Relaxed structures: amorphous SiO2/HfO2 with an oxide layer of 75% Zr and 25% Te

Each slab has the added oxide between SiO2 below and HfO2 above. Learned potentials melted, quenched and relaxed it. DFT then relaxed only its middle, for up to 12 steps.

A slab (Hf24O112Si24Te2Zr6), relaxed in r2SCAN:
168
Lattice="10.5 0 0 0 10.5 0 0 0 29" pbc="T T F"
O 7.008 1.477 5.12
O 7.602 4.289 5.153
O 7.91 9.407 5.206
O 3.692 1.853 5.321
O 3.615 4.779 5.421
O 8.846 6.849 5.379
O 2.352 7.379 5.496
O 5.194 10.15 5.524
O 0.074 8.82 5.729
O 2.514 9.981 5.823
Si 6.789 10.482 5.765
Si 7.038 2.917 5.89
Si 9.007 8.393 5.932
Si 7.943 5.652 6.026
Si 3.836 0.393 6.074
Si 3.943 3.288 6.075
Si 2.973 6.073 6.244
Si 1.629 8.667 6.217
O 6.534 6.389 6.338
O 5.534 3.272 6.431
O 1.665 5.462 6.995
O 8.116 2.613 7.056
O 4.109 6.675 7.249
O 2.869 3.189 7.305
O 8.678 5.124 7.39
O 6.96 10.434 7.386
O 8.649 8.45 7.53
O 0.127 3.354 7.608
O 3.984 0.674 7.68
Si 5.672 6.67 7.669
Si 1.584 4.051 7.773
O 1.655 8.47 7.843
Si 9.042 3.619 7.904
Si 7.398 9.168 8.306
O 6.181 8.06 8.365
O 1.4 0.448 8.554
O 5.913 5.393 8.637
Si 2.991 0.715 8.956
Si 1.582 9.414 9.161
O 1.881 4.256 9.348
O 8.795 3.358 9.478
O 3.103 9.752 9.715
O 7.667 9.621 9.82
O 3.017 1.985 9.936
O 5.644 3.214 10.079
Si 5.625 4.857 10.112
O 4.162 5.489 10.45
O 0.63 9.061 10.395
Si 2.057 3.14 10.501
O 10.288 5.12 10.634
Si 9.742 3.599 10.75
O 0.547 2.619 10.861
O 7.401 1.428 11.118
O 4.91 0.841 11.288
Si 5.924 2.138 11.26
O 6.656 5.359 11.254
Si 7.702 10.327 11.281
O 1.947 6.326 11.746
O 2.745 3.831 11.816
Si 3.292 5.397 11.803
Si 0.342 6.045 11.824
O 9.902 7.348 11.783
Si 10.387 8.909 11.846
O 9.17 9.997 11.877
O 8.924 3.529 12.152
O 6.612 9.819 12.389
Si 5.007 10.259 12.547
O 5.768 3.02 12.648
O 4.272 8.866 12.852
O 4.335 5.745 13.019
Zr 6.546 5.148 13.225
O 0.095 5.244 13.24
O 0.662 8.983 13.247
Si 9.6 3.996 13.575
O 4.579 0.748 13.785
O 10.446 2.79 14.205
O 6.487 6.877 14.246
Zr 4.562 2.669 14.415
O 8.274 4.41 14.425
Zr 4.412 7.513 14.402
O 2.471 7.071 14.689
O 2.916 3.621 14.872
O 5.809 4.238 14.856
O 9.173 7.069 14.905
Te 10.113 1.043 15.016
Zr 0.514 7.777 14.961
Te 6.581 0.112 15.521
O 8.125 9.45 15.465
O 8.398 1.691 15.627
O 5.424 8.942 15.738
Hf 7.61 7.624 15.879
O 5.725 2.078 15.979
Zr 2.606 5.228 15.96
O 4.446 6.181 16.014
Zr 7.233 3.46 16.125
O 0.29 9.358 16.128
O 0.71 5.96 16.162
O 0.612 1.621 16.436
O 6.669 0.007 17.41
O 8.858 3.892 17.631
O 6.413 4.48 17.577
O 3.847 0.253 17.736
O 3.498 4.525 17.695
O 6.389 7.469 17.675
O 8.91 7.522 17.666
O 0.97 4.073 17.89
O 3.767 7.634 17.989
O 9.286 0.57 18.082
Hf 5.006 5.893 18.122
O 0.936 7.563 18.11
Hf 5.045 9.247 18.104
Hf 10.303 9.249 18.131
Hf 10.289 2.406 18.174
Hf 10.453 5.81 18.152
O 6.72 2.258 19.221
O 1.4 9.671 19.242
O 1.399 2.102 19.29
Hf 7.689 0.56 19.368
Hf 2.851 0.665 19.39
Hf 2.49 4.008 19.389
Hf 7.596 4.045 19.385
Hf 7.669 7.516 19.404
Hf 2.428 7.625 19.463
O 6.54 9.315 19.561
O 1.347 5.773 19.661
O 6.501 5.827 19.664
O 9.07 5.797 19.737
O 9.096 9.146 19.827
O 3.817 2.425 19.895
O 9.154 2.466 19.881
O 3.845 5.839 19.86
O 3.886 9.318 19.904
O 2.697 0.588 21.519
O 7.947 0.571 21.518
O 2.698 4.082 21.512
O 7.947 4.072 21.513
O 2.697 7.59 21.516
O 7.947 7.575 21.516
O 5.227 0.579 21.712
O 10.477 0.581 21.714
O 5.226 4.079 21.708
O 10.476 4.079 21.714
O 5.226 7.582 21.71
O 10.475 7.584 21.716
Hf 4.111 2.33 21.997
Hf 9.363 2.329 22
Hf 4.115 5.831 21.994
Hf 9.364 5.828 21.999
Hf 4.11 9.331 22.001
Hf 9.361 9.331 22.003
Hf 1.447 0.584 23.106
Hf 6.696 0.574 23.103
Hf 1.452 4.082 23.1
Hf 6.699 4.074 23.098
Hf 1.449 7.585 23.102
Hf 6.698 7.575 23.101
O 0.302 2.333 23.53
O 2.745 2.337 23.474
O 5.55 2.327 23.525
O 7.992 2.323 23.471
O 0.307 5.833 23.525
O 2.748 5.834 23.466
O 5.554 5.828 23.522
O 7.996 5.819 23.471
O 0.3 9.336 23.532
O 2.743 9.335 23.476
O 5.549 9.327 23.529
O 7.991 9.32 23.477

A slab (Hf24O112Si24Te2Zr6), relaxed in r2SCAN:
168
Lattice="10.5 0 0 0 10.5 0 0 0 30" pbc="T T F"
O 9.705 2.914 5.548
O 0.666 5.363 5.466
O 2.442 7.147 5.835
O 4.953 0.424 5.906
O 10.183 0.298 5.974
O 7.594 1.298 5.986
O 0.193 8.203 6.072
O 2.316 9.972 6.072
Si 9.18 1.547 6.324
Si 10.303 4.247 6.281
O 4.221 5.457 6.314
Si 0.956 6.766 6.289
O 5.508 2.968 6.441
O 4.506 8.368 6.534
Si 0.749 9.684 6.538
Si 6.073 1.426 6.588
O 6.653 5.391 6.579
Si 3.874 9.891 6.609
O 9.153 5.271 6.74
Si 3.725 6.947 6.771
Si 5.353 4.503 6.958
O 0.578 3.699 7.602
Si 7.882 5.614 7.584
O 9.308 1.839 7.923
O 0.909 6.389 7.888
O 6.154 0.969 8.154
O 7.91 7.113 8.235
O 0.769 9.697 8.171
O 3.804 10.355 8.173
O 3.369 6.848 8.367
O 5.13 4.514 8.579
Si 10.492 2.656 8.698
O 7.689 4.542 8.806
Si 4.909 0.551 9.123
O 1.204 1.643 9.076
Si 2.011 6.292 9.074
Si 0.786 0.114 9.472
O 4.286 1.921 9.737
Si 6.332 4.525 9.797
O 2.459 4.941 9.89
Si 7.838 6.975 9.891
O 9.856 3.379 10.023
O 9.884 0.259 10.299
O 1.365 7.13 10.293
O 6.567 6.063 10.384
O 9.297 6.355 10.359
O 1.815 9.855 10.433
O 5.288 10.153 10.418
O 7.136 3.339 10.715
O 7.7 8.371 10.705
O 4.858 4.182 11.011
Si 4.363 2.552 11.204
Si 8.712 3.373 11.215
Si 0.068 6.916 11.204
Si 3.204 4.65 11.296
O 2.916 3.089 11.731
O 10.112 8.36 11.763
Si 4.879 0.066 11.942
Si 9.683 0.576 11.892
Si 1.957 10.026 12.02
O 3.297 0.416 12.104
O 5.354 1.65 12.145
O 9.095 2.047 12.083
Si 8.518 8.598 12.094
O 8.721 4.504 12.391
O 3.033 5.623 12.544
O 8.505 10.144 12.528
O 0.648 0.299 12.608
O 0.313 6.017 12.55
O 2.374 8.539 12.644
O 5.252 9.378 12.94
O 8.13 7.528 13.235
Te 6.492 3.591 13.879
Zr 8.952 5.863 13.884
Te 3.792 8.308 13.915
Zr 1.618 5.558 14.095
O 0.943 3.827 14.629
O 3.191 9.962 14.551
O 4.805 3.695 14.707
O 7.328 5.062 14.749
O 7.36 2.306 14.928
O 2.433 7.196 15.134
O 10.469 6.357 15.169
Si 3.257 0.204 16.013
O 2.32 1.534 16.066
O 4.71 0.913 16.166
Zr 0.837 2.92 16.444
Zr 4.328 2.88 16.539
O 9.817 1.339 16.81
O 9.516 3.905 16.809
O 2.631 4.093 16.787
Zr 1.026 7.581 16.763
O 10.144 8.879 16.786
Zr 8.032 2.472 16.86
O 2.757 9.516 16.961
O 6.189 3.559 17.109
O 7.625 0.823 18.169
O 0.842 5.843 18.196
Hf 9.583 10.278 18.162
O 4.179 3.095 18.622
O 0.93 3.21 18.619
O 7.985 5.832 18.6
O 1.442 8.231 18.63
O 1.015 0.358 18.718
O 4.487 5.628 18.662
O 7.988 8.832 18.706
O 4.471 0.483 18.778
O 8.041 3.316 18.809
O 4.621 8.487 18.762
Hf 2.692 4.561 18.904
Hf 9.693 4.631 18.899
Hf 6.29 4.675 18.966
Hf 2.784 9.798 19.057
Hf 6.189 9.837 19.077
O 9.547 0.816 20.07
Hf 8.067 7.339 20.14
Hf 0.912 1.843 20.205
Hf 4.403 1.903 20.247
Hf 4.473 7.118 20.197
Hf 7.934 1.944 20.279
O 2.63 6.046 20.304
Hf 0.924 7.215 20.261
O 9.771 6.029 20.357
O 6.28 6.152 20.404
O 2.684 0.818 20.524
O 6.27 0.807 20.491
O 9.774 3.335 20.646
O 2.673 3.355 20.625
O 6.145 3.382 20.576
O 9.806 8.53 20.646
O 2.784 8.574 20.713
O 6.299 8.63 20.693
O 0.985 2.198 22.335
O 4.488 2.196 22.33
O 7.987 2.2 22.329
O 0.994 7.449 22.316
O 4.488 7.447 22.327
O 7.987 7.449 22.32
O 0.993 4.724 22.519
O 4.491 4.723 22.52
O 7.991 4.727 22.518
O 0.992 9.979 22.513
O 4.493 9.975 22.526
O 7.989 9.977 22.52
Hf 2.742 3.608 22.813
Hf 6.241 3.61 22.809
Hf 9.74 3.612 22.814
Hf 2.74 8.861 22.805
Hf 6.241 8.861 22.811
Hf 9.741 8.864 22.799
Hf 0.99 0.943 23.915
Hf 4.492 0.946 23.915
Hf 7.991 0.948 23.913
Hf 0.994 6.2 23.903
Hf 4.492 6.194 23.91
Hf 7.992 6.199 23.905
O 2.74 2.24 24.289
O 6.239 2.241 24.284
O 9.734 2.244 24.291
O 2.743 5.05 24.335
O 6.242 5.048 24.333
O 9.743 5.055 24.333
O 2.735 7.492 24.28
O 6.244 7.489 24.283
O 9.742 7.495 24.27
O 2.737 10.298 24.334
O 6.244 10.298 24.341
O 9.743 10.3 24.331

A slab (Hf24O112Si24Te2Zr6), relaxed in r2SCAN:
168
Lattice="10.5 0 0 0 10.5 0 0 0 30" pbc="T T F"
O 9.567 7.525 5.406
O 6.724 8.22 5.385
O 1.742 6.793 5.862
O 4.538 7.1 5.906
Si 8.147 7.855 6.174
Si 5.357 8.448 6.323
Si 0.199 6.823 6.385
O 7.968 3.675 6.555
O 10.166 5.298 6.634
Si 3.17 6.574 6.634
O 4.016 9.436 6.665
O 6.979 1.038 6.847
O 5.403 3.307 6.835
O 3.407 5.007 6.886
O 7.877 6.436 7.019
O 8.493 9.266 6.956
Si 6.842 2.643 7.183
Si 8.683 5.002 7.24
O 6.141 8.973 7.68
Si 7.304 10.127 7.668
Si 4.506 4.257 7.802
O 0.11 7.643 7.787
O 3.148 7.397 8.039
Si 3.329 9.028 8.114
O 1.824 9.548 8.363
O 5.345 5.358 8.715
O 6.963 2.756 8.793
O 3.683 3.305 8.813
O 8.854 4.557 8.814
Si 0.592 8.653 8.95
O 7.638 0.006 9.194
O 9.391 1.949 9.44
O 4.172 9.455 9.43
O 10.077 9.801 9.434
Si 8.345 3.198 9.505
Si 9.047 0.415 9.891
Si 5.179 5.848 10.269
O 0.928 7.767 10.262
Si 3.811 3.225 10.476
O 4.159 7.081 10.568
O 6.602 6.277 10.877
Si 4.128 8.682 10.873
O 7.947 3.552 10.985
O 4.658 4.521 10.988
O 9.101 6.837 10.99
O 2.324 3.565 11.063
O 4.394 1.944 11.253
Si 0.138 6.995 11.432
O 8.981 0.363 11.495
O 0.739 5.523 11.613
O 5.444 9.043 11.722
O 2.826 9.119 11.766
Si 7.8 6.564 11.9
Si 1.755 4.476 12.246
Si 7.653 3.677 12.533
O 7.548 7.936 12.739
O 1.649 0.862 12.873
O 8.038 5.248 12.883
O 0.14 7.731 12.878
O 6.902 0.175 13.019
Si 8.467 0.762 12.956
O 6.184 3.361 13.018
Si 6.399 9.064 13.011
O 2.861 5.379 13.144
Si 2.572 10.018 13.109
O 8.541 2.39 13.154
Zr 4.949 1.764 13.264
O 0.969 3.484 13.281
O 3.991 0.013 13.642
Si 1.776 2.172 13.84
O 3.315 2.698 13.932
O 9.257 0.017 14.13
O 1.771 9.159 14.264
Si 0.652 8.004 14.379
O 5.85 8.71 14.471
O 1.35 6.649 15.004
Te 2.8 5.449 15.053
O 5.774 1.718 15.241
O 1.255 1.839 15.328
O 4.184 6.593 15.513
O 9.944 8.2 15.483
Te 7.896 3.377 15.614
Zr 9.132 10.319 16.102
O 8.673 1.765 16.227
O 9.217 4.567 16.182
Zr 5.845 7.819 16.223
O 7.266 6.598 16.349
Zr 9.295 6.585 16.838
O 7.396 9.43 16.795
O 3.68 0.229 17.123
Zr 1.939 1.32 17.102
Zr 5.186 1.758 17.063
O 6.759 3.478 17.111
O 0.401 10.316 17.093
O 3.562 2.933 17.253
O 0.391 5.801 17.569
O 5.341 8.295 18.252
O 1.288 2.669 18.495
O 9.165 8.119 18.469
O 5.731 0.35 18.67
O 8.663 5.578 18.739
O 2.007 8.267 18.732
O 8.935 0.173 18.829
O 5.414 5.392 18.797
O 8.947 3.053 18.862
Hf 0.105 4.333 18.915
Hf 7.276 9.461 18.887
O 1.99 0.261 19.029
O 5.49 2.85 18.961
Hf 3.695 9.462 18.985
Hf 3.802 4.108 19.069
Hf 7.198 4.081 19.149
O 2.124 5.182 19.087
Hf 0.275 9.45 19.074
O 7.179 7.931 20.234
Hf 8.957 1.613 20.348
Hf 5.455 6.724 20.31
Hf 1.995 6.807 20.276
Hf 8.964 6.843 20.307
Hf 5.516 1.453 20.419
Hf 1.734 1.715 20.43
O 3.532 2.64 20.429
O 3.797 7.892 20.396
O 0.217 7.953 20.52
O 3.945 0.036 20.72
O 7.225 2.682 20.674
O 0.128 2.794 20.742
O 0.099 5.452 20.668
O 7.191 0.118 20.765
O 0.167 0.183 20.77
O 3.849 5.38 20.839
O 7.194 5.417 20.803
O 1.973 6.532 22.447
O 5.468 6.534 22.449
O 8.969 6.537 22.446
O 1.965 1.282 22.454
O 5.477 1.283 22.452
O 8.97 1.289 22.452
O 1.971 4.002 22.643
O 5.47 4.004 22.639
O 8.97 4.009 22.647
O 1.968 9.254 22.644
O 5.469 9.256 22.648
O 8.969 9.259 22.643
Hf 0.221 5.121 22.93
Hf 3.72 5.12 22.93
Hf 7.219 5.123 22.929
Hf 0.219 10.374 22.936
Hf 3.719 10.368 22.935
Hf 7.219 10.375 22.936
Hf 1.969 2.535 24.037
Hf 5.471 2.537 24.034
Hf 8.969 2.536 24.038
Hf 1.968 7.782 24.033
Hf 5.468 7.783 24.035
Hf 8.968 7.787 24.031
O 0.217 1.241 24.413
O 3.721 1.24 24.404
O 7.223 1.242 24.412
O 0.221 6.49 24.401
O 3.72 6.488 24.405
O 7.218 6.491 24.404
O 0.22 3.684 24.461
O 3.72 3.682 24.46
O 7.217 3.685 24.458
O 0.217 8.932 24.46
O 3.716 8.93 24.463
O 7.219 8.932 24.461

A slab (Hf24O112Si24Te2Zr6), relaxed in r2SCAN:
168
Lattice="10.5 0 0 0 10.5 0 0 0 29" pbc="T T F"
O 8.241 4.316 5.032
O 5.349 4.508 5.164
O 0.232 5.026 5.151
O 10.277 2.437 5.553
O 2.716 5.594 5.565
O 0.695 7.567 5.621
Si 9.689 3.949 5.737
Si 6.854 4.629 5.846
O 0.072 10.287 5.8
O 8.18 1.117 5.994
Si 1.188 6.043 5.969
O 2.595 9.152 5.98
Si 3.985 4.705 6.09
O 5.634 1.477 6.213
O 3.477 3.138 6.329
Si 0.996 9.025 6.288
Si 9.772 1.103 6.352
O 6.851 6.189 6.356
O 5.046 8.304 6.793
Si 7.044 1.832 6.908
Si 4.295 1.884 7.026
O 6.988 3.467 6.998
Si 3.743 9.258 7.13
O 3.729 0.395 7.343
O 4.532 5.652 7.34
Si 5.669 6.847 7.296
O 9.613 4.097 7.365
O 0.929 5.877 7.58
O 0.747 9.041 7.899
O 9.845 1.242 8.003
O 7.288 1.22 8.405
O 4.702 2.615 8.41
Si 10.188 5.199 8.403
O 8.344 9.075 8.442
O 3.22 8.6 8.523
O 8.946 6.193 8.687
O 6.398 7.083 8.721
Si 8.662 0.242 8.819
Si 7.968 7.533 9.041
Si 1.746 8.761 9.167
O 0.222 4.405 9.67
O 1.419 7.325 9.833
Si 4.151 2.867 9.91
O 2.727 3.662 10.088
O 9.288 0.055 10.319
O 1.696 9.821 10.435
O 4.239 1.376 10.53
O 5.236 3.841 10.624
O 7.781 7.669 10.647
O 6.336 9.882 10.626
Si 1.336 4.189 10.803
Si 5.061 0.178 11.26
Si 1.025 7.248 11.406
O 4.024 9.446 11.393
O 10.188 8.155 11.525
Si 7.085 8.786 11.596
O 1.191 5.639 11.675
Si 9.662 9.728 11.729
Te 5.372 5.314 11.79
O 0.917 3.147 11.925
Si 2.498 9.602 11.9
O 2.109 8.043 12.356
O 8.221 9.537 12.441
O 5.529 0.756 12.682
O 3.766 5.327 12.706
O 6.131 8.054 12.686
O 0.133 10.457 12.754
O 6.316 4.195 12.968
O 2.626 0.192 13.111
O 8.977 4.638 13.089
Zr 0.27 3.953 13.641
Si 7.598 4.674 13.905
O 7.343 6.26 14.156
Si 6.357 7.526 14.237
Zr 4.362 0.896 14.258
O 9.739 2.312 14.334
O 0.831 5.858 14.389
Zr 0.772 0.954 14.465
O 1.756 2.757 14.527
Zr 3.008 6.359 14.472
O 4.934 7.036 14.757
O 4.573 2.604 14.984
O 2.604 8.173 15.141
O 7.124 8.637 15.117
O 7.663 3.813 15.243
O 2.69 0.72 15.691
O 5.119 10.105 15.706
O 3.09 4.97 15.807
O 7.531 0.687 15.929
Te 9.902 6.133 15.874
O 10.413 0.773 16.247
Hf 8.624 2.31 16.209
Hf 3.029 3.056 16.188
Si 6.722 9.825 16.166
O 10.468 4.307 16.277
O 0.38 7.594 16.431
Hf 3.153 9.432 16.445
O 6.892 9.184 17.647
O 1.722 2.566 17.788
O 4.284 2.923 17.847
O 7.254 2.926 17.768
O 1.738 9.505 17.873
O 9.612 6.004 18.013
O 4.257 8.997 18.023
O 9.658 2.412 18.087
O 6.954 5.948 18.089
O 1.587 5.943 18.241
O 4.469 5.944 18.206
Hf 0.386 0.684 18.305
O 9.718 9.466 18.306
Hf 0.51 4.217 18.434
Hf 5.821 4.247 18.452
Zr 5.742 7.594 18.522
Hf 0.492 7.755 18.502
O 7.218 0.745 19.637
O 1.929 0.759 19.644
Hf 3.218 2.425 19.588
Hf 8.231 2.433 19.629
Zr 3.065 5.939 19.661
Hf 8.33 5.963 19.658
Hf 3.17 9.568 19.696
Hf 8.243 9.596 19.664
O 2.013 7.831 19.845
O 1.984 4.085 19.853
O 7.233 7.783 19.873
O 7.166 4.209 19.988
O 9.732 4.263 20.023
O 4.379 0.72 20.106
O 9.735 0.782 20.081
O 4.53 4.139 20.105
O 9.759 7.558 20.111
O 4.53 7.718 20.16
O 3.336 2.466 21.765
O 8.585 2.459 21.765
O 3.335 5.961 21.765
O 8.584 5.963 21.765
O 3.334 9.46 21.764
O 8.584 9.462 21.766
O 0.615 2.461 21.961
O 5.864 2.461 21.963
O 0.613 5.957 21.962
O 5.863 5.962 21.96
O 0.611 9.459 21.961
O 5.864 9.462 21.962
Hf 4.752 0.71 22.246
Hf 10 0.711 22.247
Hf 4.75 4.212 22.248
Hf 10 4.208 22.248
Hf 4.75 7.712 22.247
Hf 9.999 7.708 22.247
Hf 2.086 9.459 23.348
Hf 2.088 2.46 23.351
Hf 7.337 2.46 23.352
Hf 2.087 5.958 23.351
Hf 7.336 5.961 23.35
Hf 7.338 9.461 23.352
O 3.384 0.712 23.716
O 8.634 0.714 23.723
O 3.383 4.214 23.723
O 8.631 4.212 23.72
O 3.384 7.71 23.722
O 8.635 7.711 23.723
O 0.942 0.711 23.774
O 6.192 0.71 23.777
O 0.941 4.209 23.778
O 6.19 4.212 23.775
O 0.943 7.709 23.771
O 6.193 7.713 23.774

A slab (Hf24O112Si24Te2Zr6), relaxed in r2SCAN:
168
Lattice="10.5 0 0 0 10.5 0 0 0 29" pbc="T T F"
O 6.974 1.133 5.003
O 1.548 0.157 5.227
O 4.211 0.313 5.184
O 9.504 0.503 5.193
O 8.792 3.213 5.193
Si 8.408 1.641 5.592
O 10.424 8.464 5.721
O 9.564 5.928 5.841
Si 5.689 0.572 5.854
Si 2.854 0.858 5.899
Si 0.152 10.073 5.887
O 3.076 2.492 5.974
Si 8.686 4.574 6.138
O 7.142 5.053 6.12
O 6.045 9.573 6.348
Si 9.586 7.378 6.618
O 4.683 4.481 6.737
O 8.088 7.968 6.717
O 5.433 1.809 6.89
Si 4.251 2.934 7.036
O 8.391 1.663 7.226
Si 5.97 5.375 7.183
O 5.741 6.997 7.262
Si 6.633 8.383 7.261
O 2.651 0.529 7.51
O 0.215 10.229 7.522
O 0.504 2.255 7.564
O 9.149 4.119 7.632
Si 9.465 2.589 8.028
Si 1.196 0.878 8.143
O 10.138 7.206 8.151
O 3.826 2.789 8.576
O 6.43 4.784 8.619
O 6.766 9.087 8.703
O 8.603 2.711 9.451
O 1.226 1.015 9.716
Si 7.25 3.681 9.655
Si 10.222 7.018 9.741
O 5.989 2.707 10.037
Si 4.447 3.23 10.01
O 0.786 5.778 10.15
O 4.401 4.856 10.209
Si 6.258 8.947 10.232
O 8.794 7.006 10.44
O 0.797 8.105 10.438
O 4.857 9.752 10.414
O 3.297 7.107 10.521
O 5.939 7.306 10.609
O 7.59 4.585 10.922
Si 4.615 6.282 10.936
Si 1.742 6.864 10.948
O 9.934 10.279 11.04
Si 0.958 0.384 11.175
O 3.595 2.549 11.227
O 7.36 9.554 11.29
O 2.353 10.049 11.479
Si 3.926 9.91 11.75
Zr 7.628 6.214 11.949
Si 8.673 10.248 12.035
O 0.832 1.413 12.375
O 5.009 5.906 12.468
O 1.878 6.544 12.512
O 4.586 0.661 12.688
O 8.287 1.184 12.728
Si 4.034 2.238 12.777
O 4.309 8.725 12.752
O 5.197 3.295 13.123
O 9.164 6.706 13.177
O 9.132 9.305 13.308
Si 5.549 4.818 13.588
O 7.132 5.021 13.567
O 6.924 7.901 13.617
O 2.948 2.253 13.957
Si 8.518 7.931 13.976
Zr 5.616 9.419 14.126
Hf 0.987 1.781 14.299
Te 1.412 6.281 14.342
Si 8.114 1.343 14.372
O 10.389 3.437 14.381
O 2.499 4.804 14.491
O 6.972 0.252 14.714
O 9.565 0.906 15.032
O 2.711 7.478 14.961
O 5.128 5.035 15.136
O 7.803 2.717 15.173
O 1.392 10.329 15.171
O 8.809 8.061 15.547
O 4.662 9.351 15.768
Zr 10.064 9.568 15.98
O 4.825 2.795 16.244
Zr 3.144 3.789 16.188
Hf 6.531 3.922 16.225
Zr 2.714 9.141 16.201
O 1.394 2.495 16.264
Hf 9.985 3.747 16.258
O 0.708 5.255 16.647
O 8.389 4.936 16.721
O 0.916 8.296 16.735
O 3.25 5.367 17.541
O 2.665 0.026 17.82
O 9.883 2.374 17.849
O 6.126 5.178 17.839
O 9.626 10.191 17.793
O 6.771 2.675 17.946
O 2.914 2.793 18.123
Hf 1.285 6.579 18.082
O 6.392 7.701 18.14
O 3.079 7.892 18.059
O 6.541 0.133 18.216
Te 4.877 1.207 18.334
Hf 1.259 1.549 18.343
Hf 8.015 6.373 18.252
O 9.831 7.237 18.343
Hf 4.688 6.509 18.51
Zr 8.273 1.288 18.621
O 1.418 5.266 19.524
Hf 9.887 8.944 19.63
Hf 2.741 9.249 19.646
O 0.988 10.351 19.647
Hf 6.505 3.9 19.678
Hf 2.826 4 19.736
O 7.997 5.143 19.696
Hf 6.482 9.083 19.684
O 4.575 10.277 19.671
O 4.881 2.372 19.926
O 4.648 5.033 19.899
O 1.228 7.849 19.995
O 8.276 10.239 19.954
O 1.427 2.445 20.082
O 4.692 7.79 20.118
O 8.093 7.773 20.061
O 7.947 2.424 20.16
O 2.921 3.645 21.766
O 6.432 3.643 21.769
O 9.928 3.645 21.769
O 2.924 8.892 21.761
O 6.432 8.893 21.763
O 9.927 8.893 21.762
O 2.923 1.116 21.961
O 6.429 1.115 21.958
O 9.925 1.117 21.963
O 2.927 6.365 21.961
O 6.425 6.363 21.957
O 9.924 6.364 21.962
Hf 4.675 2.229 22.245
Hf 1.174 7.479 22.243
Hf 4.676 7.48 22.246
Hf 8.176 7.481 22.244
Hf 1.174 2.232 22.252
Hf 8.177 2.233 22.25
Hf 2.924 10.14 23.348
Hf 6.427 10.144 23.348
Hf 9.925 10.141 23.349
Hf 2.924 4.893 23.353
Hf 6.425 4.896 23.352
Hf 9.925 4.894 23.355
O 1.177 3.597 23.729
O 4.672 3.598 23.717
O 8.18 3.599 23.727
O 1.178 8.844 23.718
O 4.676 8.848 23.716
O 8.178 8.847 23.719
O 1.174 0.787 23.779
O 4.676 0.789 23.77
O 8.175 0.791 23.777
O 1.174 6.041 23.776
O 4.677 6.041 23.779
O 8.171 6.042 23.776
